Relaxed structures from a DFT study of Ga on Al's site near the interface of amorphous Al2O3 on amorphous InGaZn4O7

They can include metastable forms and reference structures, such as a clean host or a free molecule. Learned potentials proposed many of the starting structures, and made any amorphous part.

A periodic cell (Al51Ga12In11O155Zn44, charge -1, net moment 1 μB), relaxed in HSE06:
273
Lattice="11 0 0 0 11 0 0 0 25.5228" pbc="T T T"
Al 3.607 1.337 0.018
Zn 3.555 4.381 0.047
Zn 0.546 1.341 0.191
O 5.499 3.867 0.154
O 8.551 7.752 0.165
Al 10.674 4.58 0.339
Zn 2.208 6.979 0.389
Zn 5.075 8.623 0.365
Ga 6.623 0.483 0.499
Zn 10.499 7.888 0.46
O 6.986 9.715 0.563
In 7.558 5.808 0.672
O 3.186 8.845 0.764
Zn 8.602 2.274 1.418
O 2.987 5.606 1.421
O 5.991 7.197 1.406
O 3.946 1.837 1.674
O 10.42 1.536 1.811
O 7.751 3.961 2.045
O 6.854 1.348 2.096
O 10.858 4.467 2.117
O 0.871 7.586 2.09
In 7.737 8.437 2.113
In 5.703 3.187 2.272
Zn 4.456 6.51 2.386
O 8.619 6.557 2.524
Zn 1.362 5.673 2.589
Zn 2.371 8.895 2.622
Zn 10.718 10.883 2.792
O 9.54 9.335 2.944
O 1.683 10.679 3.019
Ga 3.056 0.958 3.052
Zn 0.323 2.776 3.161
O 4.861 4.864 3.314
In 8.925 4.806 3.63
Zn 10.513 7.694 3.554
O 3.799 7.912 3.62
O 6.966 9.58 3.633
O 4.408 0.004 3.834
O 2.173 2.441 3.789
Zn 6.32 0.64 3.857
O 5.543 2.527 4.368
Zn 5.285 8.954 4.437
O 1.95 5.465 4.46
Ga 8.651 10.004 4.597
O 10.189 3.368 4.692
In 3.423 3.854 4.673
O 10.283 0.152 4.774
Zn 5.76 5.72 4.83
O 0.941 8.391 4.863
O 9.948 6.317 5.004
Zn 2.615 7.302 5.086
Zn 1.032 10.339 5.193
O 7.685 0.428 5.348
O 7.579 5.009 5.28
O 6.359 7.374 5.549
Zn 4.283 0.502 5.716
In 0.368 4.823 5.752
O 8.93 8.643 5.809
Zn 9.436 1.58 5.901
Ga 8.137 6.861 5.897
O 4.659 4.648 6.095
O 2.43 0.24 6.198
In 6.459 3.231 6.182
O 5.096 9.757 6.201
In 10.763 7.96 6.597
O 1.845 3.595 6.676
O 3.265 7.736 6.851
Zn 6.65 10.818 6.909
O 5.391 1.469 7.033
Zn 1.53 1.678 7.02
O 8.194 2.452 7.148
Zn 5.332 8.128 7.211
O 0.575 6.184 7.426
Zn 2.801 9.606 7.435
O 0.771 9.485 7.496
O 10.718 1.484 7.593
O 8.724 6.891 7.729
Zn 4.701 5.129 7.977
O 6.269 4.051 8.207
Zn 2.339 6.804 8.243
Zn 9.707 2.876 8.528
Ga 1.99 3.849 8.532
O 5.614 6.774 8.54
O 6.785 9.683 8.463
Zn 4.247 1.197 8.577
Zn 0.053 10.848 8.644
Zn 7.002 2.362 8.796
Zn 7.328 5.639 8.821
O 2.581 2.141 8.926
Zn 10.269 5.731 8.948
O 3.853 10.316 8.93
O 3.137 5.132 9.136
In 8.342 8.522 9.102
O 0.422 4.026 9.438
O 8.809 4.481 9.352
O 9.521 10.128 9.706
O 5.691 1.419 9.944
O 2.396 7.741 9.876
O 8.577 2.052 10.081
Zn 5.723 10.259 10.095
O 10.484 7.122 10.282
O 1.186 10.978 10.263
O 7.557 7.121 10.415
Zn 5.549 7.301 10.397
In 2.864 9.63 10.687
Ga 8.582 0.38 10.82
In 2.157 1.706 10.988
Ga 8.443 3.691 11.1
Ga 1.12 7.269 11.073
Zn 3.492 5.121 11.219
O 4.779 8.864 11.249
Ga 5.427 2.481 11.403
O 6.628 3.899 11.371
Zn 0.42 4.417 11.39
Zn 10.8 9.973 11.389
O 7.182 10.427 11.395
O 3.732 3.2 11.563
Zn 9.007 6.975 11.715
O 3.483 0.328 11.837
O 9.61 4.944 11.855
O 4.962 6.161 11.947
O 1.729 5.782 12.073
O 1.214 8.822 12.05
O 9.81 0.429 12.173
O 0.743 2.671 12.172
O 9.421 8.659 12.664
Zn 6.492 5.319 12.77
O 8.478 2.644 12.902
Zn 4.743 7.867 12.976
Zn 7.765 9.598 13.028
Ga 10.2 1.976 13.119
O 5.641 1.641 13.15
Al 4.121 0.555 13.432
O 8.008 6.255 13.625
Zn 0.043 8.594 13.693
Zn 9.672 5.304 13.798
O 3.026 7.555 13.898
Zn 4.31 3.281 14.027
Al 2.025 6.091 14.032
Ga 7.127 2.439 14.118
O 6.345 8.344 14.109
Zn 1.569 2.713 14.151
O 2.736 4.453 14.245
O 3.192 1.685 14.299
O 6.197 4.085 14.328
O 0.246 6.688 14.253
O 0.189 1.274 14.443
O 10.555 3.768 14.403
O 4.236 10.01 14.355
O 7.235 10.641 14.624
O 1.253 9.649 14.847
Al 7.565 7.332 14.977
Al 2.869 8.943 14.957
Al 5.804 9.776 15.257
Al 0.381 0.019 15.567
O 7.8 1.897 15.778
O 9.021 7.848 15.861
Al 8.14 0.192 15.993
Al 5.901 4.787 16.042
O 4.353 5.704 16.019
O 1.85 6.031 16.013
O 9.732 10.439 15.978
O 4.614 3.265 16.139
Al 10.77 3.801 16.115
Al 2.985 4.441 16.144
Al 0.216 6.718 16.069
O 6.806 6.389 16.232
O 1.499 3.284 16.261
O 5.352 0.179 16.56
O 10.118 5.444 16.607
O 3.181 8.438 16.606
O 6.346 8.905 16.706
O 7.414 4.176 16.953
Al 9.73 8.975 16.974
O 0.937 0.555 17.063
Al 4.874 1.807 17.087
O 0.329 8.2 17.07
O 9.861 2.894 17.245
Al 3.49 6.491 17.405
Al 1.627 2.025 17.52
Al 7.975 2.564 17.521
Al 8.549 5.388 17.539
O 7.751 10.994 17.731
Al 6.401 7.459 17.791
Al 1.915 8.653 17.833
O 3.308 1.593 17.89
O 3.074 4.723 17.935
Al 6.094 10.25 17.98
O 6.183 2.37 18.196
O 5.002 6.569 18.442
O 7.761 6.598 18.57
O 2.397 7.192 18.627
O 9.488 9.425 18.677
O 1.096 2.942 18.926
O 2.146 10.018 18.872
O 8.796 1.897 19.073
Al 10.199 3.077 19.098
O 9.153 4.573 19.092
O 5.967 8.823 19.078
Al 8.942 0.137 19.241
O 5.167 0.171 19.326
Ga 3.338 0.37 19.266
Al 2.509 4.184 19.488
Al 5.731 3.09 19.721
O 3.933 3.09 20.104
O 6.436 4.689 20.051
O 1.129 5.285 20.071
Al 8.162 5.617 20.15
Al 5.178 5.93 20.075
Al 9.988 8.491 20.071
O 0.71 8.39 20.188
O 10.643 0.242 20.277
Al 2.013 6.954 20.337
O 9.312 6.986 20.464
Al 1.141 10.132 20.453
O 3.562 5.562 20.633
Al 5.037 8.633 20.57
O 7.765 10.807 20.559
O 2.371 0.423 20.834
Al 6.126 0.352 20.902
O 10.528 3.02 20.934
O 3.31 8.316 20.975
O 5.899 2.078 21.157
O 5.85 7.149 21.188
Al 0.567 4.349 21.422
O 9.502 9.169 21.648
O 5.277 9.986 21.646
Al 10.737 1.424 21.673
Al 4.242 2.627 21.85
O 2.184 3.748 22.037
O 8.362 5.535 22.019
O 1.831 6.623 22.137
Al 9.016 7.283 22.189
Al 8.415 10.484 22.224
O 0.911 10.078 22.392
O 9.227 1.128 22.529
Al 3.274 5.321 22.507
Al 2.319 0.319 22.623
Al 2.974 8.048 22.746
O 3.942 1.138 22.765
O 4.704 4.074 22.814
O 1.043 1.627 22.944
O 6.825 0.32 22.956
O 10.777 4.801 22.954
O 7.624 7.916 23.012
Al 5.968 7.2 23.083
O 4.207 6.808 23.154
Al 8.944 4.578 23.342
O 10.428 7.475 23.264
O 7.545 3.373 23.396
Al 10.598 9.286 23.392
Al 5.046 10.544 23.375
Al 7.883 1.653 23.543
O 3.244 9.825 23.469
Al 0.815 6.345 23.655
Al 1.631 3.269 23.772
O 8.948 9.938 23.891
Al 6.029 4.206 24.003
O 2.264 5.08 24.078
O 5.74 8.857 24.074
O 6.528 5.865 24.208
O 1.933 7.85 24.213
Al 7.687 8.875 24.553
O 3.005 2.732 24.751
Al 2.102 9.552 24.992
O 5.035 0.397 25.06
O 0.385 3.167 25.096
O 9.067 4.738 25.115
O 0.283 9.505 25.092
O 7.99 1.455 25.26
O 2.156 0.317 25.424
O 0.332 6.144 25.416

A periodic cell (Al103Ga23In22O310Zn88), relaxed in HSE06:
546
Lattice="11 11 0 -11 11 0 0 0 25.5228" pbc="T T T"
Zn 3.567 4.388 0.039
Al -7.385 12.342 0.026
Al 3.617 12.341 0.037
Zn 3.57 15.384 0.038
Zn 0.554 1.345 0.173
O -2.439 7.76 0.164
Zn 0.556 12.337 0.188
O -5.487 14.873 0.164
O 5.518 14.884 0.165
O -2.44 18.758 0.171
Al -0.315 4.594 0.337
Al -0.311 15.581 0.33
Zn 2.239 6.974 0.36
Zn -0.482 7.907 0.423
Zn -5.913 8.63 0.355
Zn 5.087 8.633 0.365
Zn 2.242 17.962 0.352
Zn -0.485 18.895 0.439
Ga -4.363 11.493 0.493
Ga 6.642 11.494 0.498
O -4.003 9.724 0.558
O 6.999 9.725 0.569
In -3.428 5.825 0.66
In -3.425 16.823 0.662
O -7.802 8.836 0.764
O 3.198 8.837 0.767
O 2.996 5.611 1.422
O -4.992 7.202 1.41
O 6.009 7.2 1.415
Zn -2.383 13.284 1.41
Zn 8.619 13.292 1.413
O 2.998 16.609 1.422
O -7.043 12.848 1.685
O 3.959 12.858 1.693
O -0.563 1.554 1.821
O -0.566 12.552 1.827
O -3.226 3.977 2.058
O -0.135 4.485 2.12
O 0.869 7.602 2.092
In 7.746 8.447 2.106
In -3.253 8.453 2.099
O -4.135 12.355 2.097
O 6.87 12.359 2.102
O -3.226 14.97 2.057
O -0.129 15.475 2.113
O 0.869 18.596 2.098
In -5.278 14.193 2.258
In 5.722 14.194 2.262
Zn 4.462 6.522 2.376
Zn 4.464 17.522 2.374
O -2.352 6.586 2.544
O -2.352 17.578 2.544
Zn 1.365 5.704 2.572
Zn -8.63 8.896 2.604
Zn 2.367 8.903 2.611
Zn 1.366 16.698 2.57
Zn -0.27 10.895 2.802
Zn 10.716 10.894 2.784
O -1.463 9.361 2.937
O -1.461 20.354 2.94
O -9.319 10.681 3.037
O 1.686 10.685 3.037
Ga -7.942 11.96 3.046
Ga 3.058 11.96 3.052
Zn 0.336 2.794 3.152
Zn 0.337 13.793 3.155
O -6.124 15.874 3.303
O 4.874 15.874 3.304
Zn -0.508 7.7 3.538
Zn -0.503 18.698 3.545
In -2.057 4.825 3.632
O -7.203 7.912 3.617
O 3.797 7.914 3.618
O -4.044 9.58 3.624
O 6.96 9.579 3.63
In -2.061 15.82 3.634
O 2.182 2.448 3.79
O -6.601 11.014 3.845
O 4.407 11.015 3.844
O 2.182 13.45 3.795
Zn -4.695 11.641 3.851
Zn 6.313 11.643 3.854
O 1.964 5.461 4.444
Zn -5.708 8.936 4.438
Zn 5.29 8.942 4.437
O -5.455 13.543 4.356
O 5.551 13.543 4.36
O 1.962 16.465 4.444
In 3.445 3.857 4.631
Ga -2.363 10.005 4.582
Ga 8.642 10.005 4.586
In 3.441 14.861 4.634
O -0.787 3.394 4.685
O -0.787 14.398 4.687
Zn -5.241 5.713 4.832
O -0.729 11.155 4.785
O 10.275 11.157 4.776
Zn -5.239 16.713 4.832
O 0.921 8.374 4.864
O 0.926 19.382 4.87
O -1.034 6.299 5.014
O -1.037 17.304 5.015
Zn 2.609 7.315 5.076
Zn 2.612 18.315 5.079
Zn -9.975 10.33 5.171
Zn 0.999 10.315 5.235
O -3.416 5.017 5.278
O -3.33 11.419 5.348
O -3.416 16.013 5.28
O 7.675 11.418 5.354
O -4.657 7.365 5.557
O 6.35 7.365 5.557
In 0.391 4.828 5.734
Zn -6.745 11.464 5.732
Zn 4.264 11.471 5.729
In 0.389 15.834 5.736
O -2.076 8.618 5.758
O -2.072 19.623 5.769
Ga -2.88 6.859 5.9
Zn -1.581 12.541 5.934
Zn 9.421 12.539 5.934
Ga -2.874 17.859 5.903
O -6.358 15.638 6.083
O 4.642 15.639 6.084
O -5.905 9.74 6.194
O 5.093 9.74 6.197
O -8.599 11.219 6.209
O 2.412 11.23 6.209
In -4.554 14.217 6.181
In 6.449 14.219 6.183
In -0.265 7.928 6.593
In -0.258 18.943 6.598
O 1.805 3.583 6.678
O 1.807 14.592 6.677
O 3.245 7.732 6.847
Zn -4.366 10.808 6.91
Zn 6.635 10.805 6.913
O 3.245 18.731 6.851
Zn 1.517 1.66 7.04
O -5.631 12.458 7.019
O 5.376 12.458 7.023
Zn 1.523 12.669 7.036
O -2.814 13.451 7.144
O 8.189 13.455 7.143
Zn -5.68 8.134 7.232
Zn 5.325 8.13 7.229
O 0.563 6.159 7.417
O 0.561 17.164 7.418
O 0.729 9.482 7.46
Zn -8.244 9.587 7.462
Zn 2.77 9.59 7.452
O 0.737 20.457 7.516
O -0.3 1.469 7.602
O -0.296 12.477 7.596
O -2.259 6.916 7.72
O -2.264 17.913 7.725
Zn 4.689 5.118 7.972
Zn 4.688 16.121 7.971
Zn 2.329 6.787 8.236
O -4.739 15.047 8.188
O 6.258 15.046 8.188
Zn 2.325 17.794 8.243
Ga 1.973 3.837 8.531
O -5.394 6.761 8.538
O 5.605 6.76 8.537
O -4.229 9.657 8.452
O 6.771 9.656 8.456
Zn -1.294 13.863 8.549
Ga 1.975 14.841 8.532
Zn -1.297 2.861 8.55
Zn 0.042 10.835 8.645
Zn -6.76 12.186 8.582
Zn 4.239 12.187 8.581
Zn 0.04 21.834 8.659
Zn -3.688 5.633 8.836
Zn -4.001 13.374 8.806
Zn 6.995 13.371 8.804
Zn -3.684 16.634 8.833
O -7.161 10.304 8.925
O 3.838 10.305 8.923
O -8.438 13.124 8.903
O 2.562 13.127 8.899
Zn -0.747 5.723 8.96
Zn -0.743 16.727 8.962
O 3.12 5.125 9.115
In -2.668 8.518 9.134
In 8.336 8.52 9.135
O 3.121 16.128 9.117
O -2.209 4.473 9.344
O -2.204 15.474 9.344
O 0.4 4.015 9.426
O 0.404 15.018 9.43
O -1.49 10.129 9.697
O 9.507 10.13 9.71
O 2.357 7.749 9.85
O -5.31 12.411 9.935
O 5.686 12.41 9.937
O 2.373 18.74 9.867
Zn -5.291 10.247 10.095
Zn 5.711 10.249 10.098
O -2.433 13.048 10.08
O 8.561 13.048 10.081
O -0.541 7.129 10.271
O -9.82 10.971 10.265
O 1.177 10.97 10.252
O -0.535 18.127 10.277
O -3.455 7.099 10.411
Zn -5.465 7.283 10.401
Zn 5.537 7.285 10.399
O -3.452 18.1 10.413
In -8.144 9.618 10.696
In 2.854 9.618 10.691
Ga -2.428 11.376 10.822
Ga 8.571 11.38 10.833
In -8.849 12.695 10.988
In 2.147 12.694 10.981
Ga -2.575 3.682 11.111
Ga 1.098 7.268 11.064
Ga -2.567 14.685 11.11
Ga 1.103 18.268 11.073
Zn 3.478 5.109 11.237
O 4.767 8.85 11.24
O -6.229 8.85 11.244
Zn 3.479 16.109 11.235
Zn 0.41 4.405 11.391
Zn -0.21 9.972 11.396
O -3.817 10.395 11.375
O 7.179 10.402 11.384
Ga -5.586 13.476 11.398
Ga 5.406 13.474 11.4
O -4.385 14.897 11.357
O 6.607 14.896 11.363
Zn 0.414 15.408 11.395
Zn -0.208 20.978 11.411
O -7.287 14.186 11.503
O 3.705 14.185 11.498
Zn -2.011 6.963 11.729
Zn -2.007 17.967 11.732
O -1.4 4.936 11.846
O -7.511 11.32 11.826
O 3.481 11.318 11.824
O -1.395 15.94 11.85
O -6.048 6.149 11.949
O 4.952 6.151 11.944
O 1.714 5.776 12.049
O 1.206 8.818 12.042
O 1.718 16.775 12.061
O 1.209 19.818 12.05
O 0.738 2.665 12.163
O -1.2 11.429 12.169
O 9.803 11.439 12.175
O 0.733 13.661 12.159
O -1.585 8.658 12.65
O -1.582 19.662 12.656
Zn -4.527 5.3 12.787
Zn -4.519 16.31 12.774
O -2.539 2.636 12.893
O -2.527 13.644 12.894
Zn -6.257 7.859 12.984
Zn 4.736 7.859 12.981
Zn -3.242 9.592 13.03
Zn 7.755 9.591 13.035
Ga -0.807 1.987 13.133
O -5.36 12.64 13.136
O 5.627 12.638 13.14
Ga -0.804 12.974 13.121
Al -6.873 11.545 13.425
Al 4.113 11.54 13.424
O -3 6.246 13.617
O -2.993 17.252 13.615
Zn 0.032 8.591 13.693
Zn 0.034 19.585 13.701
Zn -1.334 5.292 13.797
Zn -1.329 16.294 13.803
O 3.012 7.545 13.884
O 3.023 18.546 13.894
Al 2.01 6.083 14.034
Al 2.024 17.082 14.04
O -4.651 8.336 14.111
O 6.345 8.342 14.103
Ga -3.875 13.435 14.117
Ga 7.119 13.42 14.121
Zn -6.683 14.27 14.074
Zn 4.313 14.254 14.089
Zn 1.574 2.698 14.152
O 2.733 4.444 14.228
O 0.225 6.679 14.229
Zn 1.565 13.707 14.154
O 2.739 15.441 14.242
O 0.242 17.678 14.247
O -6.762 10 14.348
O 4.229 9.996 14.347
O -7.802 12.676 14.289
O 3.181 12.67 14.288
O -4.803 15.082 14.329
O 6.189 15.068 14.347
O 0.2 1.256 14.429
O -0.469 3.74 14.394
O 0.192 12.261 14.432
O -0.443 14.755 14.402
O -3.773 10.644 14.616
O 7.221 10.646 14.621
O 1.247 9.64 14.845
O 1.248 20.637 14.847
Al -3.427 7.323 14.98
Al -8.133 8.935 14.955
Al 2.861 8.927 14.954
Al -3.436 18.326 14.975
Al -5.196 9.771 15.259
Al 5.794 9.773 15.258
Al -10.623 11.01 15.566
Al 0.376 11.012 15.566
O -1.952 7.831 15.847
O -3.198 12.896 15.772
O 7.801 12.892 15.776
O -1.975 18.842 15.852
O 4.341 5.702 16.01
O 1.817 6.016 15.984
O -1.276 10.428 15.964
O 9.724 10.433 15.977
Al -2.862 11.19 15.987
Al 8.133 11.185 15.995
Al -5.102 15.789 16.049
O 4.354 16.692 16.024
O 1.846 17.02 16.005
Al -0.242 3.788 16.109
Al 2.962 4.454 16.14
Al 0.183 6.72 16.053
O -6.383 14.264 16.146
Al -0.226 14.79 16.118
Al 5.9 15.778 16.062
Al 0.213 17.713 16.067
O -4.178 6.377 16.237
O 4.592 14.245 16.168
Al 2.975 15.438 16.155
O -4.207 17.392 16.223
O 1.492 3.277 16.251
O 1.503 14.268 16.269
O -0.902 5.429 16.586
O -7.815 8.43 16.603
O 3.18 8.414 16.598
O -5.647 11.172 16.559
O 5.332 11.17 16.562
O -0.878 16.434 16.602
O -4.627 8.902 16.703
O 6.351 8.905 16.704
O -3.605 4.159 16.982
Al -1.266 8.971 16.971
O -3.584 15.177 16.957
Al -1.272 19.968 16.974
O 0.332 8.194 17.07
O -10.064 11.55 17.059
O 0.911 11.553 17.068
Al -6.124 12.803 17.092
Al 4.843 12.785 17.122
O 0.329 19.194 17.07
O -1.145 2.883 17.246
O -1.143 13.893 17.249
Al 3.511 6.498 17.408
Al 3.501 17.489 17.414
Al 1.625 2.021 17.516
Al -2.459 5.376 17.54
Al 1.623 13.01 17.538
Al 7.966 13.543 17.529
Al -3.025 13.56 17.522
Al -2.435 16.372 17.549
O -3.245 11.006 17.728
O 7.736 11.005 17.735
Al -4.589 7.459 17.797
Al 6.417 7.457 17.789
Al 1.919 8.648 17.837
Al 1.917 19.651 17.83
O 3.067 4.733 17.926
O 3.288 12.536 17.949
O -7.693 12.594 17.889
O 3.07 15.727 17.941
Al 6.08 10.244 17.98
Al -4.898 10.25 17.979
O 6.17 13.341 18.214
O -4.814 13.37 18.199
O -5.986 6.563 18.442
O 5.019 6.564 18.44
O -3.228 6.6 18.572
O 2.416 7.192 18.629
O -3.222 17.596 18.561
O 2.406 18.196 18.63
O -1.508 9.431 18.672
O -1.518 20.428 18.674
O 2.212 10.034 18.841
O 1.097 2.944 18.919
O -8.851 10.018 18.869
O 1.095 13.945 18.933
Al -0.801 3.076 19.098
O -1.834 4.578 19.094
O -5.033 8.824 19.074
O 5.987 8.82 19.081
O -2.201 12.9 19.082
O 8.793 12.899 19.083
Al -0.798 14.078 19.105
O -1.835 15.575 19.103
Al -2.05 11.141 19.236
Al 8.936 11.138 19.245
Al 3.326 11.337 19.25
O 5.085 11.13 19.325
O -5.829 11.172 19.32
Ga -7.66 11.368 19.261
Al 2.509 4.183 19.475
Al 2.512 15.189 19.496
Al -5.263 14.097 19.722
Al 5.739 14.101 19.725
O -4.552 4.695 20.059
O 1.142 5.285 20.076
Al -2.82 5.625 20.149
Al -5.813 5.934 20.081
Al 5.189 5.934 20.079
Al -0.992 8.503 20.065
O -7.062 14.102 20.102
O 3.944 14.108 20.11
O -4.554 15.693 20.055
O 1.135 16.292 20.077
Al -1.013 19.499 20.071
O 0.733 8.407 20.151
Al -2.831 16.622 20.152
O 0.71 19.394 20.189
Al 2.033 6.952 20.336
O 10.643 11.242 20.277
O -0.323 11.251 20.266
Al 2.016 17.96 20.339
Al -9.857 10.136 20.448
Al 1.181 10.141 20.424
O -1.672 6.999 20.464
O -1.688 17.993 20.468
O 3.572 5.574 20.638
Al -5.96 8.643 20.57
Al 5.049 8.64 20.57
O -3.226 10.808 20.559
O 7.75 10.812 20.56
O 3.569 16.574 20.64
O -8.628 11.431 20.829
O 2.447 11.416 20.789
O -0.462 3.02 20.937
Al 6.1 11.344 20.858
Al -4.867 11.358 20.89
O -0.468 14.027 20.944
O -7.687 8.327 20.979
O 3.32 8.328 20.976
O 5.904 13.067 21.148
O -5.147 7.159 21.191
O 5.857 7.154 21.193
O -5.101 13.081 21.157
Al 0.578 4.347 21.423
Al 0.569 15.358 21.426
O -1.471 9.183 21.648
O -5.716 9.998 21.646
Al -0.259 1.422 21.675
O 5.299 9.984 21.659
Al -0.25 12.427 21.667
O -1.501 20.178 21.651
Al -6.758 13.636 21.849
Al 4.26 13.629 21.848
O 2.195 3.75 22.048
O -2.622 5.543 22.021
O 2.186 14.759 22.044
O -2.633 16.541 22.025
O 1.839 6.634 22.137
O 1.837 17.63 22.142
Al -1.971 7.292 22.188
Al -2.577 10.487 22.222
Al 8.404 10.491 22.227
Al -1.981 18.291 22.192
O -10.083 10.084 22.389
O 0.95 10.072 22.359
Al 3.285 5.331 22.507
O -1.758 12.129 22.527
O 9.229 12.131 22.529
Al 3.281 16.329 22.508
Al -8.674 11.324 22.613
Al 2.351 11.317 22.579
Al -8.021 8.057 22.745
Al 2.982 8.063 22.744
O -7.055 12.147 22.77
O 3.96 12.146 22.769
O -6.289 15.079 22.823
O 4.713 15.076 22.822
O 1.071 12.615 22.929
O 1.046 1.627 22.957
O -0.208 4.802 22.96
O -3.366 7.927 23.006
O 7.63 7.919 23.021
O -4.162 11.326 22.966
O 6.834 11.323 22.995
O -0.217 15.812 22.962
Al -5.025 7.212 23.079
Al 5.974 7.208 23.086
O -6.787 6.818 23.163
O 4.213 6.82 23.161
Al -2.042 4.583 23.34
O -0.562 7.485 23.267
Al -2.047 15.583 23.342
O -0.57 18.486 23.272
Al -0.381 9.3 23.364
Al -5.946 10.561 23.372
Al 5.068 10.563 23.382
O -3.444 14.376 23.403
O 7.556 14.381 23.403
Al -0.399 20.299 23.385
O -7.751 9.839 23.478
O 3.258 9.844 23.48
Al -3.1 12.657 23.541
Al 7.894 12.66 23.548
Al 0.824 6.353 23.65
Al 0.815 17.352 23.65
Al 1.637 3.275 23.775
Al 1.647 14.262 23.769
O -2.036 9.943 23.887
O 8.955 9.945 23.895
Al -4.96 15.21 24.004
Al 6.042 15.216 24.002
O 2.276 5.091 24.085
O -5.249 8.867 24.071
O 5.752 8.864 24.084
O 2.278 16.085 24.088
O -4.463 5.877 24.212
O 1.94 7.866 24.211
O -4.468 16.87 24.22
O 1.934 18.863 24.212
Al -3.3 8.886 24.543
Al 7.694 8.884 24.552
O -7.995 13.735 24.765
O 3.012 13.73 24.763
Al -8.89 9.561 24.995
Al 2.119 9.568 24.994
O 0.391 3.175 25.105
O -1.924 4.749 25.12
O 0.298 9.533 25.073
O -5.955 11.409 25.066
O 5.045 11.408 25.079
O 0.39 14.16 25.091
O -1.924 15.741 25.122
O 0.29 20.522 25.093
O -2.99 12.463 25.263
O 8.012 12.471 25.27
O 0.346 6.156 25.418
O 0.346 17.149 25.419
O -8.831 11.316 25.471
O 2.173 11.315 25.495
